Relaxed surfaces of CoAl5Te3O18 (P321)

Miller indices refer to the conventional cell with roughly a = 8.2 Å, c = 4.4 Å. A slab's termination, or an adsorbate's site, needn't be the most stable one. Unless it was free, the lattice is the bulk crystal's, which may come from another functional.

A (0001) slab (15 Al, 3 Co, 54 O and 9 Te atoms), relaxed in r2SCAN with the first 36 atoms held:
81
Lattice="8.2803 0 0 -4.1401 7.1709 0 0 0 27.1052" pbc="T T F"
O -0.081 1.587 11.339
O 2.806 6.307 11.339
O -2.725 6.448 11.339
O 1.313 3.889 11.448
O -1.429 4.089 11.448
O 0.116 6.364 11.448
O 2.792 1.558 11.521
O 5.535 1.639 11.521
O 4.094 3.974 11.521
Al 0 4.781 12.447
Te 5.687 0 12.504
Te 1.296 2.245 12.504
Te -2.844 4.925 12.504
Al 4.14 2.39 12.562
O -0.047 3.197 13.487
O 1.395 5.532 13.487
O -1.348 5.613 13.487
O 4.256 0.807 13.56
O 2.711 3.081 13.56
O 5.453 3.282 13.56
O 1.415 0.723 13.67
O 6.946 0.864 13.67
O 4.059 5.584 13.67
Co 0 0 14.663
Al 2.945 0 14.663
Al -1.473 2.551 14.663
Al 2.668 4.62 14.663
O -0.081 1.587 15.657
O 2.806 6.307 15.657
O -2.725 6.448 15.657
O 2.792 1.558 15.839
O 5.535 1.639 15.839
O 1.313 3.889 15.766
O 4.094 3.974 15.839
O -1.429 4.089 15.766
O 0.116 6.364 15.766
O 0.93 3.542 6.944
O -1.538 4.595 6.944
O 0.608 6.205 6.944
O 2.714 1.588 7.22
O 5.548 1.556 7.22
O 4.159 4.026 7.22
Al 0 4.781 7.892
Al 4.14 2.39 8.049
Te 5.568 0.025 8.252
Te 1.378 2.336 8.252
Te 5.474 4.81 8.252
O -0.113 3.192 9.158
O 1.432 5.477 9.158
O -1.319 5.672 9.158
O 1.362 0.693 9.293
O 4.179 0.808 9.27
O 6.999 0.833 9.293
O 2.75 3.148 9.27
O 5.491 3.215 9.27
O 4.059 5.645 9.293
Co 0 0 10.326
Al -1.443 2.546 10.354
Al 2.657 4.648 10.354
Al -1.214 7.148 10.354
Te 5.664 0.009 16.802
Te 1.315 2.261 16.802
Al 0 4.781 16.774
Te 5.441 4.901 16.802
Al 4.14 2.39 16.958
O -0.011 3.222 17.829
O -1.344 5.57 17.829
O 1.356 5.55 17.829
O 6.87 0.677 17.971
O 4.161 0.777 17.959
O 1.291 0.883 17.971
O 2.732 3.179 17.959
O 5.527 3.216 17.959
O 4.259 5.611 17.971
Al -1.285 2.252 18.704
Al 2.832 4.932 18.704
Al -1.547 7.158 18.704
O -0.702 1.604 20.219
O 3.102 5.761 20.219
O -2.4 6.977 20.219
Co 0 0 20.489

A (10-10) slab (10 Al, 2 Co, 36 O and 6 Te atoms), relaxed in r2SCAN:
54
Lattice="4.3182 0 0 0 8.2803 0 0 0 27.9954" pbc="T T F"
O 3.557 6.815 7.035
O 2.756 1.362 7.117
O 3.044 4.04 7.212
Al 2.633 8.007 7.838
Al 4.029 5.44 7.926
Te 2.162 2.755 8.226
O 0.922 4.208 8.722
O 1.315 6.907 8.67
O 0.983 1.447 8.868
O 3.284 5.47 9.601
O 3.254 8.219 9.584
O 3.26 2.737 9.762
Al 4.309 1.247 10.435
Co 4.311 4.162 10.413
Te 2.132 6.814 10.379
O 0.991 2.768 11.16
O 0.982 5.527 11.243
O 1.101 8.227 11.217
O 3.144 1.387 11.991
O 3.335 4.26 12.006
O 3.128 6.936 12.023
Te 2.161 2.886 12.67
Al 2.102 0.044 12.803
Al 4.313 5.662 12.942
O 1.105 1.475 13.508
O 1.18 4.235 13.606
O 1.099 7.013 13.682
O 3.22 2.873 14.314
O 3.138 0.095 14.389
O 3.214 5.615 14.487
Al 0.005 1.522 15.053
Al 2.216 4.184 15.193
Te 2.157 7.026 15.325
O 0.983 0.12 15.989
O 1.19 2.796 15.972
O 1.174 5.527 16.005
O 3.336 1.387 16.753
O 3.218 4.087 16.778
O 3.327 6.909 16.835
Co 0.007 0.022 17.583
Te 2.186 2.674 17.616
Al 0.009 5.388 17.561
O 1.058 6.877 18.233
O 1.034 1.33 18.395
O 1.064 4.079 18.412
O 3.335 5.587 19.128
O 3.396 0.067 19.273
O 3.003 2.767 19.326
Te 2.157 6.895 19.769
Al 0.289 1.299 20.07
Al 1.685 3.866 20.158
O 1.274 8.18 20.783
O 1.562 5.502 20.879
O 0.761 2.675 20.961

A (01-11) slab (15 Al, 3 Co, 54 O and 9 Te atoms), relaxed in r2SCAN with the first 27 atoms held:
81
Lattice="8.2803 0 0 -4.1401 8.3707 0 0 0 24.7902" pbc="T T F"
O 2.827 5.609 10.829
O 5.569 5.437 10.933
O 0.047 5.573 10.936
Te 2.844 7.561 10.886
O 4.024 0.967 11.049
Al 0 7.467 11.01
O 6.865 1.095 11.099
O 1.334 0.975 11.172
Co 0 2.228 11.577
Al 5.335 2.228 11.577
O 1.334 3.48 11.983
O -1.415 3.36 12.056
O 4.024 3.488 12.106
Al 4.14 5.359 12.145
O 4.187 7.253 12.219
O 1.429 7.389 12.222
Te -1.296 5.265 12.269
O -1.313 7.217 12.326
Al 1.473 0.043 12.893
O 0.081 1.381 13.247
O 2.745 1.43 13.43
O 5.489 1.5 13.388
Te 2.593 3.341 13.427
O 2.745 5.253 13.424
O 5.489 5.183 13.466
O 0.081 5.302 13.607
Al 1.473 6.64 13.961
O 3.019 3.478 6.976
O -0.071 3.706 7.117
O 0.306 7.041 7.087
O 5.581 3.138 7.236
Te 2.991 5.313 7.265
O 2.807 7.414 7.394
O -2.935 7.013 7.507
Al -0.009 5.45 7.616
Co -4.012 8.253 7.916
Al 1.198 8.284 7.976
O 6.944 1.154 8.168
O 1.282 1.171 8.305
O 4.004 1.187 8.34
Te -1.283 3.078 8.43
Al 4.21 3.062 8.382
O 4.232 5.001 8.639
O 1.536 5.183 8.557
O -1.365 5.097 8.673
Al -2.673 6.176 9.222
O 4.243 7.534 9.566
Te 2.583 1.098 9.696
O 2.758 2.998 9.652
O -1.369 7.555 9.703
O 1.361 7.639 9.703
O 5.533 2.903 9.759
O 0.087 3.087 9.866
Al 1.489 4.355 10.262
Te 6.961 1.476 14.598
O 2.767 7.857 14.648
O -2.736 7.722 14.656
O 0.038 7.845 14.75
Al 4.115 1.346 14.76
O 3.995 3.199 14.766
O 1.311 3.277 14.805
O -1.384 3.344 14.979
Al 5.375 4.46 15.306
Co 0.091 4.596 15.366
O 4.084 5.752 15.731
O 1.363 5.927 15.657
O 5.585 1.173 15.925
O -1.415 5.595 15.864
Al 4.127 7.603 15.949
O -0.002 1.166 15.973
O 2.793 1.149 16.094
Te -1.392 7.506 16.095
Al 1.403 2.246 16.282
Al 1.41 7.64 16.455
O 0.461 3.754 17.062
O 4.921 3.956 17.111
O -2.844 7.509 17.223
O 2.905 7.345 17.281
O 1.937 3.627 17.353
O -0.068 7.541 17.392
Te 3.561 5.188 17.49

A (11-21) slab (20 Al, 4 Co, 72 O and 12 Te atoms), relaxed in r2SCAN with the first 43 atoms held:
108
Lattice="9.3386 0 0 -1.6742 9.1873 0 0 0 26.063" pbc="T T F"
Al 1.348 9.078 10.873
O 6.908 2.21 11.05
O 3.27 5.049 11.048
O -0.329 8.241 11.159
Al 6.359 0.41 11.264
Al -0.737 6.329 11.264
Al 2.688 3.222 11.464
O 7.922 4.506 11.48
O 2.216 1.397 11.647
O 4.348 7.69 11.581
Te 6.141 3.856 11.768
Te 2.693 6.733 11.768
Te 0.474 0.568 11.95
O 0.936 5.932 12.059
O 6.378 8.994 12.052
O 4.496 2.957 12.167
Co 5.99 7.181 12.327
O -0.262 2.244 12.52
O 1.912 8.362 12.511
O 5.459 5.414 12.661
O 7.705 6.758 12.956
O 5.774 0.717 13.107
O 1.997 3.654 13.174
O 6.644 3.154 13.52
O 3.013 6.043 13.528
O -0.556 9.179 13.665
Al 1.294 5.283 13.781
Al 5.019 2.284 13.861
O -0.434 4.603 14.038
O 5.267 7.443 14.036
O 3.342 1.447 14.148
Al 8.356 2.803 14.252
Al 1.26 8.723 14.252
Al 4.685 5.615 14.453
O 0.58 6.899 14.468
O 8.019 0.896 14.569
O 4.213 3.79 14.636
Te 8.138 6.25 14.757
Te 4.69 9.127 14.757
Te 2.47 2.961 14.938
O 0.71 2.2 15.04
O 2.932 8.325 15.047
O 6.493 5.351 15.156
O 0.021 5.102 7.171
O 5.583 8.043 7.235
O 8.547 1.062 7.524
O 1.194 7.473 7.502
O 4.744 4.114 7.793
Al 6.922 0.515 7.915
O 3.333 9.059 7.926
O 1.28 2.596 7.993
Al -0.296 6.72 7.972
O 6.939 5.733 8.079
O 6.125 2.088 8.302
Al 2.658 7.256 8.391
Al 0.662 0.914 8.531
Al 6.538 3.938 8.459
O 2.391 5.217 8.466
O -1.372 8.091 8.488
Te 4.186 1.5 8.68
Te 0.709 4.237 8.672
Te 6.176 7.294 8.854
O 8.238 3.483 9.047
O 4.342 6.524 8.957
O 2.478 0.532 9.114
Co 3.986 4.703 9.249
O -0.054 5.914 9.584
O 5.439 8.964 9.599
O 3.473 3.049 9.739
O 5.68 4.364 10.016
O 2.114 7.532 10.142
O -0.015 1.241 10.219
O 4.658 0.781 10.445
O 1.013 3.63 10.517
O 6.793 6.779 10.642
Al 8.65 2.907 10.778
Co 0.322 0.411 15.299
O 5.579 1.555 15.528
O 1.722 4.632 15.502
O 7.476 7.827 15.599
O 0.359 9.162 15.904
O 7.768 3.147 16.003
O 3.972 6.019 16.224
O -0.677 5.57 16.52
O 5.047 8.431 16.524
O 3.095 2.378 16.653
Al 7.005 4.74 16.905
Al 3.32 7.683 16.894
O 5.41 3.867 17.041
O 8.923 0.664 17.079
Al 1.025 5.134 17.106
Al 4.997 2.034 17.348
O 1.499 6.985 17.275
Al 6.755 7.949 17.27
O 4.193 0.077 17.576
Te 8.204 2.376 17.648
O 0.623 3.218 17.704
O 6.292 6.247 17.721
Te 0.66 8.706 17.708
Te 4.436 5.354 18.048
O 6.62 1.51 18.118
O 2.483 4.591 18.112
O -0.93 7.842 18.197
Co 2.412 2.761 18.276
O 7.668 3.968 18.459
O 3.845 7.086 18.536
O 1.881 1.048 18.699
O 4.037 2.62 18.852

A (03-32) slab (35 Al, 7 Co, 126 O and 21 Te atoms), relaxed in r2SCAN:
189
Lattice="8.2803 0 0 0 19.3265 0 0 0 26.4487" pbc="T T F"
O 5.571 18.965 7.2
O 5.509 5.966 7.253
O 4.407 8.046 8.039
O 6.744 14.634 8.015
O 4.153 1.686 8.079
O 6.813 1.862 8.138
O 7.139 7.94 8.128
O 0.997 1.444 8.267
Te 6.629 12.711 8.281
O 4.387 14.523 8.279
Te 7.023 19.185 8.382
Co 8.272 2.835 8.493
O 1.265 4.122 8.544
O 6.891 4.2 8.463
Al 4.178 6.353 8.467
O 4.24 10.602 8.545
Al 4.263 19.323 8.489
Al 5.235 2.944 8.583
O 3.983 4.379 8.614
Te 6.871 6.163 8.557
Al 5.576 9.275 8.633
Al 5.625 15.939 8.572
O 7.034 17.195 8.58
O 1.389 10.566 8.669
O 6.885 10.568 8.669
O 4.229 17.203 8.68
O 1.446 16.91 8.807
O 2.619 6.318 9.433
O 8.219 12.688 9.442
O 2.689 12.827 9.599
O 2.823 19.078 9.597
O 5.635 19.246 9.739
O 5.462 6.199 9.823
O 0.093 6.307 9.797
Al 0.002 10.761 9.846
Te 2.851 10.852 9.76
O 0.054 18.991 9.822
Te 2.528 4.357 9.911
O 5.503 12.74 9.859
Co 4.135 14.019 9.926
Al 1.474 0.979 10.049
Al 0.051 17.119 9.955
Te 2.835 17.122 10.018
Al 1.462 7.677 10.123
O 0.037 2.403 10.247
O 2.83 8.888 10.206
Al 1.2 13.906 10.194
O 2.713 15.147 10.213
O 2.735 2.479 10.322
O 5.424 15.342 10.313
O 8.174 15.268 10.323
O 5.48 2.602 10.379
O 5.584 8.794 10.421
O 0.071 8.904 10.371
O 4.154 10.839 11.24
O 1.428 10.993 11.187
O 6.897 17.279 11.24
O 3.969 4.501 11.282
O 6.984 10.836 11.327
O 1.396 17.244 11.328
O 1.337 4.496 11.44
O 6.859 4.599 11.35
O 4.187 17.451 11.393
Al 5.62 18.781 11.526
Al 4.087 2.67 11.646
Te 6.957 2.702 11.588
Co 8.276 5.769 11.618
Al 4.127 9.001 11.556
Al 5.327 5.798 11.66
Te 6.993 8.925 11.724
Al 5.58 12.077 11.673
Te 6.759 15.426 11.673
O 1.339 7.058 11.83
O 4.177 13.452 11.8
O 1.464 0.611 11.941
O 4.199 0.771 11.917
O 6.959 0.777 11.863
O 6.881 7.005 11.898
O 4.016 7.131 11.892
O 6.912 13.548 11.993
O 1.357 13.598 11.991
O 2.74 9.107 12.834
O 0.056 2.64 12.899
O 5.536 2.801 12.898
O 5.481 9.063 12.916
O 2.815 2.636 12.986
O 0.084 9.221 13.034
Al 1.48 10.584 13.035
O 8.188 15.548 12.983
O 2.749 15.673 12.955
Al 0.026 0.763 13.137
O 5.48 15.582 13.099
Te 2.631 7.236 13.224
Te 2.881 13.769 13.159
Al 1.241 16.9 13.224
Co 4.134 16.9 13.224
Te 2.881 0.703 13.289
Al 0.026 13.71 13.312
O 5.48 18.217 13.35
Al 1.48 3.888 13.414
O 0.084 5.252 13.415
O 5.481 5.41 13.533
O 0.056 11.833 13.55
O 2.815 11.837 13.463
O 2.749 18.126 13.494
O 8.188 18.251 13.466
O 2.74 5.366 13.615
O 5.536 11.672 13.551
O 1.357 0.875 14.458
O 6.912 0.925 14.456
O 4.199 13.702 14.532
O 1.464 13.862 14.507
O 4.177 1.021 14.649
O 4.016 7.342 14.557
O 1.339 7.415 14.618
O 6.881 7.468 14.551
O 6.959 13.696 14.586
Te 6.993 5.548 14.724
Al 5.58 2.396 14.776
Al 5.327 8.675 14.789
Co 8.276 8.703 14.831
Al 4.087 11.803 14.802
Te 6.759 18.373 14.776
Al 4.127 5.472 14.892
Te 6.957 11.771 14.86
Al 5.62 15.018 14.923
O 1.337 9.977 15.008
O 6.984 3.636 15.121
O 6.859 9.874 15.098
O 4.187 16.348 15.055
O 1.396 16.555 15.12
O 4.154 3.634 15.209
O 3.969 9.972 15.167
O 6.897 16.52 15.209
O 1.428 3.48 15.261
O 5.584 5.678 16.027
O 0.071 5.569 16.078
O 5.48 11.871 16.069
O 2.735 11.994 16.127
O 5.424 18.457 16.136
O 8.174 18.531 16.125
O 2.83 5.584 16.243
O 0.037 12.07 16.202
O 2.713 18.652 16.236
Al 1.2 0.566 16.254
Al 1.462 6.796 16.325
Al 1.474 13.494 16.4
Te 2.835 16.678 16.43
Co 4.135 0.454 16.522
Te 2.528 10.115 16.538
Al 0.051 16.68 16.494
O 5.503 1.733 16.59
Al 0.002 3.711 16.603
O 5.462 8.274 16.626
O 0.054 14.808 16.627
Te 2.851 3.621 16.689
O 0.093 8.166 16.652
O 5.635 14.553 16.71
O 2.689 1.646 16.85
O 2.823 14.721 16.851
O 8.219 1.785 17.007
O 2.619 8.155 17.015
O 1.446 16.889 17.642
O 1.389 3.907 17.78
O 6.885 3.905 17.779
Al 5.576 5.198 17.816
O 3.983 10.094 17.835
O 4.229 16.596 17.769
O 4.24 3.871 17.904
Te 6.871 8.31 17.892
O 1.265 10.351 17.905
Al 5.235 11.529 17.866
O 7.034 16.604 17.869
Al 5.625 17.86 17.876
Al 4.178 8.12 17.982
O 6.891 10.272 17.986
Co 8.272 11.638 17.955
Al 4.263 14.476 17.959
Te 7.023 14.614 18.067
Te 6.629 1.762 18.168
O 0.997 13.028 18.182
O 4.387 19.276 18.169
O 7.139 6.532 18.32
O 6.813 12.611 18.311
O 4.407 6.427 18.41
O 4.153 12.787 18.37
O 6.744 19.165 18.434
O 5.509 8.507 19.196
O 5.571 14.835 19.249

A (12-31) slab (25 Al, 5 Co, 90 O and 15 Te atoms), relaxed in r2SCAN with the first 52 atoms held:
135
Lattice="9.3386 0 0 -0.3226 11.9602 0 0 0 26.6274" pbc="T T F"
O -0.106 3.932 11.067
O 1.02 1.36 11.194
O 6.987 5.399 11.198
O 3.88 9.47 11.185
Al 4.654 11.267 11.328
O 5.667 1.03 11.704
O 8.403 8.885 11.721
O 3.451 2.495 11.793
O 2.326 4.996 11.763
O 0.085 6.351 11.84
O 6.326 10.357 11.785
Te 1.2 11.592 11.952
Al 0.737 8.103 12.144
O 4.958 5.912 12.486
Te 6.646 8.62 12.532
O 1.634 9.808 12.518
O 8.099 1.924 12.625
O 5.93 3.395 12.611
Al 0.649 4.736 12.609
O 2.553 7.53 12.619
O 8.759 11.324 12.61
Co 3.348 9.193 12.961
Al 6.651 5.144 13.115
O 4.072 10.91 13.167
Al 6.37 1.689 13.313
O 1.172 3.065 13.336
Te 3.197 5.835 13.251
O 7.235 6.996 13.363
O 2.206 0.574 13.48
O 8.362 4.424 13.489
O 4.991 8.463 13.494
Al 2.98 2.371 13.623
O 3.671 4.094 14
O 6.406 11.949 14.017
O 4.652 1.461 14.081
O 1.455 5.559 14.089
O 0.329 8.06 14.059
O 7.427 9.415 14.136
Te 8.865 2.696 14.248
Al 8.079 11.167 14.44
O 9.298 0.912 14.813
O 2.961 8.977 14.782
Te 4.649 11.685 14.827
O 7.084 2.428 14.906
O 6.102 4.988 14.921
O 3.933 6.459 14.907
Al 7.991 7.801 14.904
O 0.556 10.595 14.915
Co 1.674 0.297 15.256
Al 4.654 8.209 15.41
O 2.397 2.014 15.463
Te 1.2 8.899 15.546
O 3.283 2.695 7.065
O 4.305 0.254 7.171
O 6.07 10.682 7.247
O 5.874 3.367 7.577
Al 4.788 1.859 7.679
Te 1.553 2.486 7.742
O 8.732 11.678 7.85
O 6.7 1.322 7.977
O 0.425 9.273 7.986
O 2.407 7.657 8.122
Al 4.406 10.777 8.06
Co 7.319 3.061 8.451
O 7.905 4.749 8.611
Al 0.887 10.882 8.583
Te 7.016 11.577 8.58
O 1.941 0.846 8.685
O 4.875 8.872 8.679
O 2.758 10.269 8.737
Al 0.708 7.744 8.782
O 5.925 6.47 8.949
O 8.935 2.365 8.961
Al 6.587 8.182 9.225
O 1.045 5.808 9.326
O 8.342 7.286 9.321
O 2.141 3.333 9.431
O 7.409 9.816 9.418
O 4.341 1.906 9.501
Te 3.214 8.529 9.58
O 5.216 11.38 9.566
Al 2.661 5.055 9.991
O 6.937 2.826 10.202
O 4.553 4.453 10.204
Te 8.637 5.534 10.18
O 3.647 6.685 10.174
O 7.953 0.276 10.312
Al 2.628 1.653 10.271
O 1.448 8.273 10.389
O 0.452 10.802 10.366
Co 5.369 6.121 10.583
Al 8.653 2.019 10.774
O 6.035 7.832 10.923
Te 5.172 2.77 10.968
Al 8.038 10.581 11.029
O 2.838 11.958 11.019
O 8.489 6.127 15.614
Al 4.366 4.787 15.696
O 5.21 10.109 15.717
O 0.237 3.634 15.774
O 6.377 7.528 15.758
O 2.986 11.542 15.759
Al 0.936 5.526 15.979
O 8.744 8.679 16.312
O 5.736 0.56 16.447
O 7.713 11.175 16.386
O 2.684 4.493 16.498
Al 6.477 2.279 16.619
O 4.736 3.042 16.559
Te 6.812 5.789 16.58
O 1.527 7.244 16.558
O 1.269 0.18 17.025
Te 2.898 2.662 17.142
O 4.123 8.064 17.113
O 7.299 3.968 17.175
O 5.094 5.517 17.18
O 1.798 9.672 17.232
Al 5.958 10.899 17.346
O 8.191 1.843 17.402
Co 9.097 3.529 17.51
Al 2.624 11.369 17.571
O 0.365 5.117 17.683
Te 8.817 0.087 17.929
Al 7.945 8.329 17.964
O 6.497 9.309 17.992
O 3.471 1.15 18.069
O 1.286 2.736 18.117
O 7.402 6.645 18.104
O 4.184 10.584 18.243
Al 1.487 8.186 18.298
O 6.788 11.838 18.659
Te 4.55 8.675 18.801
O -0.038 8.395 18.972
O 2.8 8.205 19.393
O 0.173 11.693 19.364

A (02-21) slab (20 Al, 4 Co, 72 O and 12 Te atoms), relaxed in r2SCAN with the first 44 atoms held:
108
Lattice="8.2803 0 0 -4.1401 11.2254 0 0 0 26.9117" pbc="T T F"
Al 4.14 3.501 11.194
O 2.745 10.109 11.444
Al 5.613 0.371 11.493
O -2.792 10.058 11.506
O 6.967 1.687 11.635
O 0.081 10.216 11.6
O 4.187 1.688 11.748
O 1.429 1.559 11.79
Te 2.593 8.306 12.077
O 0.047 3.698 12.406
O 5.569 3.827 12.363
O 2.827 3.699 12.518
O 0.081 6.395 12.553
O 5.489 6.554 12.647
Al 1.473 5.015 12.66
O 2.745 6.502 12.709
Al 0 1.885 12.959
Te 2.844 1.837 13.108
O 5.474 0.058 13.426
O 4.024 8.602 13.372
O -1.415 8.74 13.377
O 8.164 0.106 13.54
O 1.334 8.65 13.486
Al -2.945 9.967 13.456
Co 0 9.967 13.456
O -1.415 11.193 13.534
Te -1.296 6.871 13.804
Al 4.14 6.823 13.952
O 6.885 2.206 14.203
O 1.348 2.154 14.265
Al 5.613 3.693 14.252
O 4.221 2.313 14.358
O -1.313 5.009 14.394
O 1.429 4.881 14.548
O 4.187 5.01 14.506
Te 6.733 0.403 14.835
O 5.569 7.15 15.122
O 0.047 7.02 15.164
O 2.827 7.021 15.276
O 0.081 9.717 15.312
Al 1.473 8.338 15.418
O -2.792 9.876 15.406
O 2.745 9.825 15.468
Al 0 5.208 15.718
O 1.376 10.887 7.203
O 7.361 1.619 7.376
O 6.768 3.841 7.604
O 4.248 1.904 7.731
O 3.959 4.673 7.934
O 1.386 2.086 8.022
Co 0.089 3.21 7.979
O 1.083 4.667 8.024
Al 5.101 3.342 8.097
Te 6.926 0.101 8.325
Al 4.219 0.319 8.394
O 2.594 6.852 8.589
O 2.898 9.449 8.803
O 0.097 6.925 8.911
Al 1.444 8.209 8.935
O 0.076 9.568 8.938
O -2.664 9.282 9.095
Te 2.614 5.069 9.165
O 0.082 0.254 9.571
O 2.83 0.345 9.593
O 5.612 0.505 9.648
Al 1.559 1.709 9.848
O 0.018 2.964 9.767
O 2.752 3.228 9.936
O 5.487 3.188 9.922
Al 4.213 9.705 10.169
Te -1.303 9.697 10.289
O 4.08 5.312 10.529
O -1.432 5.399 10.49
Co 0.011 6.621 10.623
O 1.356 5.341 10.717
O 1.288 7.983 10.745
O -1.425 7.791 10.788
O 4.011 7.962 10.784
Al 5.321 6.624 10.861
Te -1.304 3.553 11.049
Te 2.854 5.194 15.958
O -0.133 0.707 16.147
Al 1.182 2.097 16.068
O 5.423 0.7 16.156
O 2.705 0.908 16.176
O 5.494 3.347 16.183
Co 4.139 2.072 16.296
O 2.703 3.271 16.428
O -0.092 3.39 16.514
Te -1.357 10.242 16.593
Al 4.152 10.112 16.793
Al 5.554 6.905 16.891
O 1.354 5.49 16.99
O -1.395 5.607 16.998
O 4.184 5.682 17.217
O 1.485 8.148 17.251
O 4.273 8.322 17.324
O -1.361 8.309 17.352
Te 6.648 3.595 17.722
O -2.698 10.598 17.829
Al 5.623 0.443 17.956
O 4.373 1.835 18.027
O 0.06 10.373 17.955
O 2.803 10.265 18.22
O 6.807 1.728 18.306
Al 0.093 8.579 18.288
Te 2.795 8.357 18.708
O 1.049 8.393 19.695

A (11-20) slab (15 Al, 3 Co, 54 O and 9 Te atoms), relaxed in r2SCAN with the first 27 atoms held:
81
Lattice="4.3182 0 0 0 14.3418 0 0 0 25.5667" pbc="T T F"
O 3.325 1.587 11.27
O 1.176 3.197 11.305
O 3.142 11.145 11.305
O 0.994 12.755 11.27
Co 0 0 11.351
Al 2.217 4.781 11.351
Al 2.102 9.561 11.351
O 3.215 6.364 11.467
O 1.103 7.978 11.467
Te 2.159 2.245 12.648
Te 2.159 12.096 12.648
O 3.215 3.889 12.664
O 1.176 5.532 12.746
O 3.142 8.81 12.746
O 1.103 10.453 12.664
O 0.994 0.723 12.767
O 3.325 13.619 12.767
Te 2.159 7.171 12.899
Al 0 4.62 14.019
Al 0 9.722 14.019
O 3.142 1.558 14.143
O 1.103 3.081 14.063
O 3.215 11.26 14.063
O 1.176 12.784 14.143
O 3.325 6.307 14.158
O 0.994 8.035 14.158
Al 0 0 14.297
O 2.916 3.928 7.076
O 1.172 5.841 7.095
O 3.146 8.501 7.095
O 1.402 10.414 7.076
O 1.277 0.943 7.246
O 3.041 13.399 7.246
Co 0 7.171 7.336
Al 2.107 2.437 7.5
Al 2.211 11.905 7.5
Te 2.106 4.954 8.469
Te 2.212 9.388 8.469
O 3.231 1.634 8.646
O 0.982 3.34 8.562
O 3.337 11.002 8.562
O 1.087 12.708 8.646
Te 2.159 0 8.671
O 3.4 6.395 8.66
O 0.918 7.947 8.66
Al 4.303 2.548 9.922
O 3.168 4.091 9.902
O 1.15 10.25 9.902
Al 0.015 11.794 9.922
O 1.018 0.857 10
O 1.188 5.648 10.015
O 3.131 8.694 10.015
O 3.3 13.485 10
Al 0 7.171 10.198
Co 0 7.171 15.445
Al 2.121 2.393 15.452
O 3.135 3.973 15.482
O 1.015 5.562 15.45
O 3.303 8.78 15.45
O 1.183 10.369 15.482
Al 2.197 11.949 15.452
O 1.116 0.81 15.621
O 3.202 13.532 15.621
O 3.167 1.583 16.815
O 1.135 3.27 16.765
O 3.289 6.4 16.832
O 1.029 7.941 16.832
O 3.183 11.071 16.765
O 1.151 12.759 16.815
Te 2.161 4.884 16.937
Te 2.157 9.458 16.937
Te 2.159 0 17.114
Al 4.311 2.465 17.799
Al 0.007 11.876 17.799
Al 0 7.171 18.028
O 3.25 3.902 18.211
O 1.069 10.439 18.211
O 1.06 1.013 18.325
O 1.162 5.789 18.323
O 3.156 8.553 18.323
O 3.258 13.329 18.325
